Relaxed structures: amorphous Si0.7Tb0.3O1.13N0.48 on GaN

The learned potential PET-MAD made the insulator by melting and quenching. DFT then relaxed each cell, the stacks only partly.

A periodic stack with two interfaces, and hydrogen caps where the channel is cut (Ga120H18N144O58Si32Tb14), relaxed in r2SCAN:
386
Lattice="9.5674 5.5237 0 -9.5674 5.5237 0 0 0 47.227" pbc="T T T"
Ga -4.752 2.8 0.001
Ga 4.759 2.803 0.036
Ga -3.188 5.577 0.007
Ga 0.007 5.611 0.045
Ga -0.021 0.098 0.118
Ga 6.355 5.571 0.327
N 0.023 7.482 0.53
N 3.14 1.875 0.623
N -4.796 4.641 0.617
N -7.976 4.679 0.597
N 1.607 4.662 0.623
N -3.171 7.433 0.648
N 3.169 7.451 0.607
N -3.148 1.916 0.707
N -0.001 1.933 0.667
N 4.741 4.631 0.689
N 7.972 4.637 0.726
N -1.598 4.694 0.665
Ga 3.174 1.841 2.576
Ga -3.181 1.871 2.64
Ga 0.001 1.864 2.603
Ga -7.962 4.608 2.575
Ga -4.788 4.608 2.573
Ga -1.598 4.615 2.6
Ga 1.604 4.606 2.575
Ga 4.758 4.596 2.626
Ga -3.185 7.373 2.593
Ga 0.009 7.386 2.56
Ga 3.183 7.375 2.562
Ga -1.587 10.12 2.655
N 0 0 3.237
N -4.784 2.762 3.237
N -1.595 2.762 3.237
N 1.595 2.762 3.237
N 4.784 2.762 3.237
N -6.378 5.524 3.237
N -3.189 5.524 3.237
N 0 5.524 3.237
N 3.189 5.524 3.237
N 6.378 5.524 3.237
N -1.595 8.286 3.237
N 1.595 8.286 3.237
Ga 0 0 5.194
Ga -4.784 2.762 5.194
Ga -1.595 2.762 5.194
Ga 1.595 2.762 5.194
Ga 4.784 2.762 5.194
Ga -6.378 5.524 5.194
Ga -3.189 5.524 5.194
Ga 0 5.524 5.194
Ga 3.189 5.524 5.194
Ga 6.378 5.524 5.194
Ga -1.595 8.286 5.194
Ga 1.595 8.286 5.194
N -3.189 1.841 5.835
N 0 1.841 5.835
N 3.189 1.841 5.835
N -7.973 4.603 5.835
N -4.784 4.603 5.835
N -1.595 4.603 5.835
N 1.595 4.603 5.835
N 4.784 4.603 5.835
N 7.973 4.603 5.835
N -3.189 7.365 5.835
N 0 7.365 5.835
N 3.189 7.365 5.835
Ga -3.189 1.841 7.792
Ga 0 1.841 7.792
Ga 3.189 1.841 7.792
Ga -7.973 4.603 7.792
Ga -4.784 4.603 7.792
Ga -1.595 4.603 7.792
Ga 1.595 4.603 7.792
Ga 4.784 4.603 7.792
Ga 7.973 4.603 7.792
Ga -3.189 7.365 7.792
Ga 0 7.365 7.792
Ga 3.189 7.365 7.792
N 0 0 8.432
N -4.784 2.762 8.432
N -1.595 2.762 8.432
N 1.595 2.762 8.432
N 4.784 2.762 8.432
N -6.378 5.524 8.432
N -3.189 5.524 8.432
N 0 5.524 8.432
N 3.189 5.524 8.432
N 6.378 5.524 8.432
N -1.595 8.286 8.432
N 1.595 8.286 8.432
Ga 0 0 10.389
Ga -4.784 2.762 10.389
Ga -1.595 2.762 10.389
Ga 1.595 2.762 10.389
Ga 4.784 2.762 10.389
Ga -6.378 5.524 10.389
Ga -3.189 5.524 10.389
Ga 0 5.524 10.389
Ga 3.189 5.524 10.389
Ga 6.378 5.524 10.389
Ga -1.595 8.286 10.389
Ga 1.595 8.286 10.389
N -3.189 1.841 11.029
N 0 1.841 11.029
N 3.189 1.841 11.029
N -7.973 4.603 11.029
N -4.784 4.603 11.029
N -1.595 4.603 11.029
N 1.595 4.603 11.029
N 4.784 4.603 11.029
N 7.973 4.603 11.029
N -3.189 7.365 11.029
N 0 7.365 11.029
N 3.189 7.365 11.029
H -3.189 1.841 12.049
H 0 1.841 12.049
H 3.189 1.841 12.049
H -7.973 4.603 12.049
H -1.595 4.603 12.049
H 4.784 4.603 12.049
H -3.189 7.365 12.049
H 0 7.365 12.049
H 3.189 7.365 12.049
H -3.189 1.841 16.009
H 0 1.841 16.009
H 3.189 1.841 16.009
H -7.973 4.603 16.009
H -1.595 4.603 16.009
H 4.784 4.603 16.009
H -3.189 7.365 16.009
H 0 7.365 16.009
H 3.189 7.365 16.009
N -3.189 1.841 17.029
N 0 1.841 17.029
N 3.189 1.841 17.029
N -7.973 4.603 17.029
N -4.784 4.603 17.029
N -1.595 4.603 17.029
N 1.595 4.603 17.029
N 4.784 4.603 17.029
N 7.973 4.603 17.029
N -3.189 7.365 17.029
N 0 7.365 17.029
N 3.189 7.365 17.029
Ga 0 0 17.669
Ga -4.784 2.762 17.669
Ga -1.595 2.762 17.669
Ga 1.595 2.762 17.669
Ga 4.784 2.762 17.669
Ga -6.378 5.524 17.669
Ga -3.189 5.524 17.669
Ga 0 5.524 17.669
Ga 3.189 5.524 17.669
Ga 6.378 5.524 17.669
Ga -1.595 8.286 17.669
Ga 1.595 8.286 17.669
N 0 0 19.626
N -4.784 2.762 19.626
N -1.595 2.762 19.626
N 1.595 2.762 19.626
N 4.784 2.762 19.626
N -6.378 5.524 19.626
N -3.189 5.524 19.626
N 0 5.524 19.626
N 3.189 5.524 19.626
N 6.378 5.524 19.626
N -1.595 8.286 19.626
N 1.595 8.286 19.626
Ga -3.189 1.841 20.266
Ga 0 1.841 20.266
Ga 3.189 1.841 20.266
Ga -7.973 4.603 20.266
Ga -4.784 4.603 20.266
Ga -1.595 4.603 20.266
Ga 1.595 4.603 20.266
Ga 4.784 4.603 20.266
Ga 7.973 4.603 20.266
Ga -3.189 7.365 20.266
Ga 0 7.365 20.266
Ga 3.189 7.365 20.266
N -3.189 1.841 22.223
N 0 1.841 22.223
N 3.189 1.841 22.223
N -7.973 4.603 22.223
N -4.784 4.603 22.223
N -1.595 4.603 22.223
N 1.595 4.603 22.223
N 4.784 4.603 22.223
N 7.973 4.603 22.223
N -3.189 7.365 22.223
N 0 7.365 22.223
N 3.189 7.365 22.223
Ga 0 0 22.863
Ga -4.784 2.762 22.863
Ga -1.595 2.762 22.863
Ga 1.595 2.762 22.863
Ga 4.784 2.762 22.863
Ga -6.378 5.524 22.863
Ga -3.189 5.524 22.863
Ga 0 5.524 22.863
Ga 3.189 5.524 22.863
Ga 6.378 5.524 22.863
Ga -1.595 8.286 22.863
Ga 1.595 8.286 22.863
N 0 0 24.82
N -4.784 2.762 24.82
N -1.595 2.762 24.82
N 1.595 2.762 24.82
N 4.784 2.762 24.82
N -6.378 5.524 24.82
N -3.189 5.524 24.82
N 0 5.524 24.82
N 3.189 5.524 24.82
N 6.378 5.524 24.82
N -1.595 8.286 24.82
N 1.595 8.286 24.82
Ga -0.008 1.826 25.442
Ga -7.974 4.605 25.39
Ga -4.769 4.609 25.432
Ga 1.6 4.583 25.419
Ga 7.952 4.59 25.445
Ga -1.607 4.572 25.493
Ga 4.779 4.584 25.512
Ga -6.373 7.34 25.456
Ga 0 7.407 25.536
Ga 3.187 7.358 25.467
Ga 6.355 7.367 25.521
Ga -3.163 7.366 25.561
N -0.016 1.717 27.344
N -4.687 4.612 27.323
N 7.843 4.563 27.322
N 1.571 10.087 27.257
N 1.56 4.477 27.358
N -6.382 7.216 27.384
N 3.165 7.257 27.398
N -1.543 4.466 27.498
N 4.708 4.481 27.541
N -3.103 7.333 27.549
N 6.249 7.349 27.512
N 0.051 7.391 27.679
Ga 0.025 5.487 27.82
Ga -0.027 10.902 27.936
Ga 1.565 2.6 27.96
Ga -6.375 5.309 27.997
Ga 6.312 5.472 28.049
Ga 3.096 5.44 28.056
Ga -4.804 8.083 28.079
Ga 4.607 8.378 28.085
Ga -1.582 2.503 28.181
Ga -3.132 5.447 28.155
Ga 1.774 8.402 28.167
Ga -1.531 8.452 28.462
N -6.376 3.819 29.387
N -0.299 10.046 29.596
O 1.639 2.208 29.753
O 2.424 5.379 29.766
N -1.401 1.791 29.941
O 6.587 5.184 29.911
O -5.188 7.556 29.91
N -3.083 5.109 30.013
Si 8.163 5.645 30.383
O -2.405 7.881 30.386
Si 2.923 2.057 30.675
Si -2.578 6.39 31.009
Tb -1.838 3.453 31.28
Tb -5.107 4.6 31.284
Si 2.604 5.003 31.323
Tb 5.44 3.962 31.389
Tb 1.084 9.701 31.526
O 3.136 3.419 31.563
O -1.182 5.805 31.654
O -6.787 6.304 31.701
O 8.495 5.271 31.938
O 3.922 5.762 31.865
N 1.184 5.067 32.195
O 3.007 9.055 32.341
O -3.7 3.071 32.437
O -3.589 6.206 32.361
O 0.171 7.874 32.451
Si 0.033 6.284 32.705
O -0.79 3.211 33.202
N 6.054 4.144 33.35
Tb 3.839 7.39 33.448
Si 0.581 4.09 33.579
Tb -1.351 9.264 33.759
O 0.969 10.34 33.754
Tb -7.163 6.598 34.011
O 1.606 3.015 34.148
Si -3.284 6.193 34.087
O -2.199 7.317 34.215
N -0.015 5.554 34.269
O -4.994 6.106 34.393
Tb -2.677 2.783 34.452
O 2.042 7.867 34.74
Si 5.635 4.588 34.905
N 5.226 6.224 35.02
Si 1.482 9.383 35.054
N -3.071 4.899 35.209
N -4.954 3.12 35.337
Si -4.95 4.783 35.529
O -6.854 4.893 35.537
O 4.452 3.658 35.59
O 7.095 4.315 35.721
N 0.073 8.989 35.887
Tb 0.787 6.528 36.038
Si 5.041 7.314 36.306
O 2.038 4.743 36.358
Si 3.251 3.75 36.68
O 2.84 2.084 36.819
N -2.898 2.234 36.814
Si -1.231 9.572 36.833
O -4.889 5.491 37.049
O 8.665 5.64 37.224
O 3.929 6.93 37.494
Tb -2.457 4.388 37.609
Si -1.812 1.336 37.825
Si -6.026 6.461 37.756
O -0.526 5.642 38.046
N -1.688 8.435 37.955
O 3.899 4.342 38.089
O -6.92 5.396 38.648
N -0.985 2.567 38.655
Si 3.598 5.824 38.662
O 6.747 6.007 38.799
Si -1.53 7.113 38.841
O -5.221 7.371 38.821
O 1.999 5.78 39.134
N -2.843 6.057 39.311
Si 0.423 5.516 39.455
Si -4.258 6.72 39.915
Si -6.524 4.554 39.996
O 4.467 6.266 39.98
N -0.2 7.066 39.981
O -5.429 3.384 40.084
Si 6.105 6.489 40.172
Si -0.897 2.482 40.339
N -0.075 4.279 40.633
O -5.361 5.696 40.748
N 1.554 9.556 40.767
N -2.664 2.369 40.861
O -3.917 7.818 41.09
O 6.388 5.223 41.173
Si 0.458 8.101 41.168
N 0.084 1.226 41.331
Tb -4.075 3.936 41.682
Si 0.422 10.587 41.683
N -0.58 9.187 42.008
Si -0.318 5.207 42.081
O 3.244 2.899 42.376
O -1.87 5.564 42.442
N 0.613 6.706 42.407
Si -4.795 8.063 42.425
Si 6.233 5.167 42.717
Tb 1.395 2.09 43.035
O -6.095 3.529 43.195
O 5.78 3.647 43.16
O -8.124 5.316 43.2
Tb -1.759 7.66 43.168
O 0.113 4.034 43.265
O 5.187 6.28 43.343
O -4.47 6.687 43.284
O 7.638 5.378 43.488
Tb 2.441 7.055 43.722
Si -7.025 4.461 44.174
Si -0.065 4.001 44.91
Si -4.771 6.486 44.889
Si 7.86 4.952 45.011
Si 5.01 6.394 44.99
O 1.817 8.772 45.139
N -6.226 5.589 45.186
O 1.222 3.022 45.304
N 3.482 5.789 45.3
O -1.672 8.849 45.298
O -1.386 3.248 45.424
O 0.097 5.537 45.415
O -3.409 5.787 45.426
O 5.176 7.926 45.457
O -4.931 7.98 45.484
O 6.365 5.523 45.627
O 9.141 5.704 45.561
Ga -6.388 5.575 47.129
Ga 3.175 5.586 47.127
Ga 1.637 8.413 47.1
Ga 1.579 2.825 47.173
Ga -1.588 2.85 47.214
Ga -1.619 8.368 47.208

A periodic stack with two interfaces, and hydrogen caps where the channel is cut (Ga120H18N144O58Si32Tb14), relaxed in r2SCAN:
386
Lattice="9.5674 5.5237 0 -9.5674 5.5237 0 0 0 46.9929" pbc="T T T"
Ga -1.622 2.76 0.03
Ga 6.388 5.522 -0.002
Ga -0.034 5.599 0.007
Ga 1.669 8.409 0.042
Ga -4.725 2.755 0.186
Ga -0.018 0.104 0.255
N 1.605 4.659 0.547
N -6.42 7.282 0.515
N -3.079 7.386 0.489
N -4.787 4.647 0.582
N -1.601 4.608 0.627
N 4.781 4.567 0.628
N 3.206 7.36 0.63
N -0.008 1.934 0.742
N 7.966 4.637 0.665
N 6.406 7.332 0.75
N 0.098 7.434 0.668
N -8.047 4.657 0.833
Ga -6.39 7.348 2.532
Ga -3.166 7.369 2.514
Ga -0.002 1.863 2.646
Ga -4.782 4.627 2.577
Ga -1.6 4.602 2.578
Ga 1.597 4.613 2.553
Ga 4.783 4.6 2.574
Ga 7.962 4.599 2.611
Ga 0.01 7.382 2.595
Ga 3.182 7.355 2.598
Ga 6.392 7.353 2.647
Ga -7.975 4.608 2.699
N 0 0 3.237
N -4.784 2.762 3.237
N -1.595 2.762 3.237
N 1.595 2.762 3.237
N 4.784 2.762 3.237
N -6.378 5.524 3.237
N -3.189 5.524 3.237
N 0 5.524 3.237
N 3.189 5.524 3.237
N 6.378 5.524 3.237
N -1.595 8.286 3.237
N 1.595 8.286 3.237
Ga 0 0 5.194
Ga -4.784 2.762 5.194
Ga -1.595 2.762 5.194
Ga 1.595 2.762 5.194
Ga 4.784 2.762 5.194
Ga -6.378 5.524 5.194
Ga -3.189 5.524 5.194
Ga 0 5.524 5.194
Ga 3.189 5.524 5.194
Ga 6.378 5.524 5.194
Ga -1.595 8.286 5.194
Ga 1.595 8.286 5.194
N -3.189 1.841 5.835
N 0 1.841 5.835
N 3.189 1.841 5.835
N -7.973 4.603 5.835
N -4.784 4.603 5.835
N -1.595 4.603 5.835
N 1.595 4.603 5.835
N 4.784 4.603 5.835
N 7.973 4.603 5.835
N -3.189 7.365 5.835
N 0 7.365 5.835
N 3.189 7.365 5.835
Ga -3.189 1.841 7.792
Ga 0 1.841 7.792
Ga 3.189 1.841 7.792
Ga -7.973 4.603 7.792
Ga -4.784 4.603 7.792
Ga -1.595 4.603 7.792
Ga 1.595 4.603 7.792
Ga 4.784 4.603 7.792
Ga 7.973 4.603 7.792
Ga -3.189 7.365 7.792
Ga 0 7.365 7.792
Ga 3.189 7.365 7.792
N 0 0 8.432
N -4.784 2.762 8.432
N -1.595 2.762 8.432
N 1.595 2.762 8.432
N 4.784 2.762 8.432
N -6.378 5.524 8.432
N -3.189 5.524 8.432
N 0 5.524 8.432
N 3.189 5.524 8.432
N 6.378 5.524 8.432
N -1.595 8.286 8.432
N 1.595 8.286 8.432
Ga 0 0 10.389
Ga -4.784 2.762 10.389
Ga -1.595 2.762 10.389
Ga 1.595 2.762 10.389
Ga 4.784 2.762 10.389
Ga -6.378 5.524 10.389
Ga -3.189 5.524 10.389
Ga 0 5.524 10.389
Ga 3.189 5.524 10.389
Ga 6.378 5.524 10.389
Ga -1.595 8.286 10.389
Ga 1.595 8.286 10.389
N -3.189 1.841 11.029
N 0 1.841 11.029
N 3.189 1.841 11.029
N -7.973 4.603 11.029
N -4.784 4.603 11.029
N -1.595 4.603 11.029
N 1.595 4.603 11.029
N 4.784 4.603 11.029
N 7.973 4.603 11.029
N -3.189 7.365 11.029
N 0 7.365 11.029
N 3.189 7.365 11.029
H -3.189 1.841 12.049
H 0 1.841 12.049
H 3.189 1.841 12.049
H -7.973 4.603 12.049
H -1.595 4.603 12.049
H 4.784 4.603 12.049
H -3.189 7.365 12.049
H 0 7.365 12.049
H 3.189 7.365 12.049
H -3.189 1.841 16.009
H 0 1.841 16.009
H 3.189 1.841 16.009
H -7.973 4.603 16.009
H -1.595 4.603 16.009
H 4.784 4.603 16.009
H -3.189 7.365 16.009
H 0 7.365 16.009
H 3.189 7.365 16.009
N -3.189 1.841 17.029
N 0 1.841 17.029
N 3.189 1.841 17.029
N -7.973 4.603 17.029
N -4.784 4.603 17.029
N -1.595 4.603 17.029
N 1.595 4.603 17.029
N 4.784 4.603 17.029
N 7.973 4.603 17.029
N -3.189 7.365 17.029
N 0 7.365 17.029
N 3.189 7.365 17.029
Ga 0 0 17.669
Ga -4.784 2.762 17.669
Ga -1.595 2.762 17.669
Ga 1.595 2.762 17.669
Ga 4.784 2.762 17.669
Ga -6.378 5.524 17.669
Ga -3.189 5.524 17.669
Ga 0 5.524 17.669
Ga 3.189 5.524 17.669
Ga 6.378 5.524 17.669
Ga -1.595 8.286 17.669
Ga 1.595 8.286 17.669
N 0 0 19.626
N -4.784 2.762 19.626
N -1.595 2.762 19.626
N 1.595 2.762 19.626
N 4.784 2.762 19.626
N -6.378 5.524 19.626
N -3.189 5.524 19.626
N 0 5.524 19.626
N 3.189 5.524 19.626
N 6.378 5.524 19.626
N -1.595 8.286 19.626
N 1.595 8.286 19.626
Ga -3.189 1.841 20.266
Ga 0 1.841 20.266
Ga 3.189 1.841 20.266
Ga -7.973 4.603 20.266
Ga -4.784 4.603 20.266
Ga -1.595 4.603 20.266
Ga 1.595 4.603 20.266
Ga 4.784 4.603 20.266
Ga 7.973 4.603 20.266
Ga -3.189 7.365 20.266
Ga 0 7.365 20.266
Ga 3.189 7.365 20.266
N -3.189 1.841 22.223
N 0 1.841 22.223
N 3.189 1.841 22.223
N -7.973 4.603 22.223
N -4.784 4.603 22.223
N -1.595 4.603 22.223
N 1.595 4.603 22.223
N 4.784 4.603 22.223
N 7.973 4.603 22.223
N -3.189 7.365 22.223
N 0 7.365 22.223
N 3.189 7.365 22.223
Ga 0 0 22.863
Ga -4.784 2.762 22.863
Ga -1.595 2.762 22.863
Ga 1.595 2.762 22.863
Ga 4.784 2.762 22.863
Ga -6.378 5.524 22.863
Ga -3.189 5.524 22.863
Ga 0 5.524 22.863
Ga 3.189 5.524 22.863
Ga 6.378 5.524 22.863
Ga -1.595 8.286 22.863
Ga 1.595 8.286 22.863
N 0 0 24.82
N -4.784 2.762 24.82
N -1.595 2.762 24.82
N 1.595 2.762 24.82
N 4.784 2.762 24.82
N -6.378 5.524 24.82
N -3.189 5.524 24.82
N 0 5.524 24.82
N 3.189 5.524 24.82
N 6.378 5.524 24.82
N -1.595 8.286 24.82
N 1.595 8.286 24.82
Ga 0.009 7.363 25.345
Ga -3.21 7.357 25.427
Ga 0.005 1.828 25.498
Ga -3.187 1.851 25.464
Ga -4.793 4.596 25.493
Ga -1.585 4.626 25.491
Ga 1.593 4.597 25.455
Ga 4.788 4.606 25.485
Ga 7.98 4.637 25.469
Ga -6.384 7.35 25.468
Ga 3.182 7.355 25.476
Ga 1.605 10.102 25.541
N -0.074 7.407 27.208
N -3.159 1.88 27.389
N 1.578 4.563 27.365
N 4.838 4.594 27.431
N -6.386 7.292 27.388
N 3.168 7.298 27.404
N -3.222 7.366 27.408
N 0.006 1.762 27.465
N -4.783 4.57 27.468
N 7.997 4.635 27.494
N -1.565 4.706 27.462
N 1.639 9.989 27.544
Ga -1.616 8.294 27.696
Ga 1.595 2.728 28.012
Ga -1.561 2.813 28.019
Ga 4.759 8.219 28.044
Ga 4.754 2.752 28.069
Ga -3.218 5.535 28.057
Ga 3.197 5.461 28.076
Ga 6.394 5.582 28.106
Ga 0.103 5.652 28.062
Ga 1.51 8.046 28.138
Ga -6.378 5.476 28.173
Ga 0.092 10.959 28.235
N 0.858 6.759 29.501
O -1.291 3.187 29.77
O 4.632 7.828 29.822
O 1.791 2.637 29.855
N 3.092 5.073 29.908
O 6.568 5.946 29.901
N -5.055 8.08 29.928
O -3.466 5.826 29.967
O -9.124 5.336 30.053
O -6.095 5.489 30.085
Si 3.124 3.452 30.442
Si 1.811 5.939 30.647
Si -4.876 6.516 30.58
Si 5.6 6.921 30.749
Tb -0.157 1.741 31.056
Tb -1.913 4.657 31.223
O 0.882 4.706 31.317
O -3.086 2.505 31.617
Tb -7.824 4.691 31.813
O 4.814 6.147 31.957
N 2.176 6.972 31.997
O 3.12 3.472 32.063
N -4.902 6.713 32.321
O 1.632 1.261 32.428
O 0.234 8.84 32.701
O -1.064 0.682 32.78
N -0.718 3.326 32.772
O -0.421 6.126 32.752
Si 0.338 4.599 32.885
Si 3.649 6.815 32.935
N -3.299 4.6 33.006
Si 0.749 7.334 32.988
Si 4.092 2.709 33.093
Si -3.594 2.956 33.155
O 4.318 8.329 33.183
O 5.407 3.484 33.499
Si -4.115 5.868 33.545
Si -1.069 1.937 33.813
Si 1.718 1.232 34.099
O 1.259 4.62 34.195
O -7.676 5.114 34.233
N -2.764 2.101 34.375
N 3.641 5.944 34.37
N 3.244 2.118 34.508
N 1.256 7.318 34.566
Tb 5.752 5.214 34.731
N 0.308 1.816 34.88
Si 2.084 5.912 35.074
Tb 0.361 9.284 35.13
N -3.988 6.295 35.165
O -1.681 4.611 35.636
Si -5.13 7.545 35.788
O -1.576 7.44 35.865
Si -2.397 6.032 36.017
O 7.912 4.888 36.087
O 5.357 3.297 36.248
Tb 0.311 3.684 36.244
Tb -3.478 3.137 36.53
N 1.765 5.36 36.61
O 5.892 6.422 36.756
O 1.395 8.77 37.019
Si 7.408 6.028 37.183
O -5.873 7.12 37.169
O -5.48 3.689 37.267
Tb -2.359 8.606 37.535
O -1.531 1.992 37.561
N -2.84 5.754 37.651
Si 2.621 9.398 37.893
O -7.422 5.414 38.285
Tb 1.387 6.657 38.286
O 1.54 2.549 38.386
Si -6.824 6.904 38.441
O -0.278 4.653 38.502
O 7.511 5.151 38.56
Si -1.573 5.76 38.707
O -0.83 7.222 38.669
O 2.432 8.521 39.298
Si 0.909 3.749 39.43
N 2.088 4.895 39.77
Tb -1.398 1.339 39.918
O -5.984 6.903 39.86
O -2.086 5.675 40.324
O -3.547 2.393 40.506
O -0.012 2.958 40.457
O -9.312 5.578 40.785
O 0.388 6.766 40.991
Si 2.955 4.84 41.188
Tb 1.45 8.942 41.208
Si -1.279 6.739 41.288
O 4.148 6.009 41.415
O -1.681 8.273 41.394
O 3.581 3.388 41.473
O 6.935 5.737 41.543
Si -5.953 7.304 41.459
Si 5.645 6.726 41.595
Tb -4.08 4.209 41.785
O -6.091 3.683 42.119
O -7.312 6.716 42.136
Si 0.775 0.595 42.226
N -4.641 6.747 42.414
O 1.888 5.038 42.466
Si 0.738 6.148 42.543
N -0.978 5.884 42.799
O -0.176 1.662 43.04
Tb -1.813 9.738 42.97
O 5.439 3.992 43.114
N 5.676 7.634 43.052
N 0.602 10.172 43.077
O 1.379 7.478 43.179
Si -4.188 7.853 43.609
Tb 3.407 7.899 43.913
O -2.548 7.66 43.996
Si -1.748 6.204 44.308
Si -0.144 1.939 44.638
Si 4.891 4.596 44.602
Si 6.332 7.295 44.595
Si 0.76 9.917 44.72
O -2.977 5.352 44.969
O 3.593 5.562 44.996
N 6.273 5.576 45.039
N 4.67 2.947 45.085
N -1.705 2.333 45.153
O 0.987 2.929 45.193
O -0.577 9.082 45.219
O -0.52 6.231 45.34
O 0.346 0.424 45.36
O -4.436 2.606 45.392
N 2.265 9.419 45.415
Ga 1.562 2.795 46.943
Ga -6.503 5.344 46.93
Ga -3.154 5.509 46.851
Ga 3.235 5.529 46.927
Ga -4.782 8.217 46.926
Ga -1.393 8.385 46.87
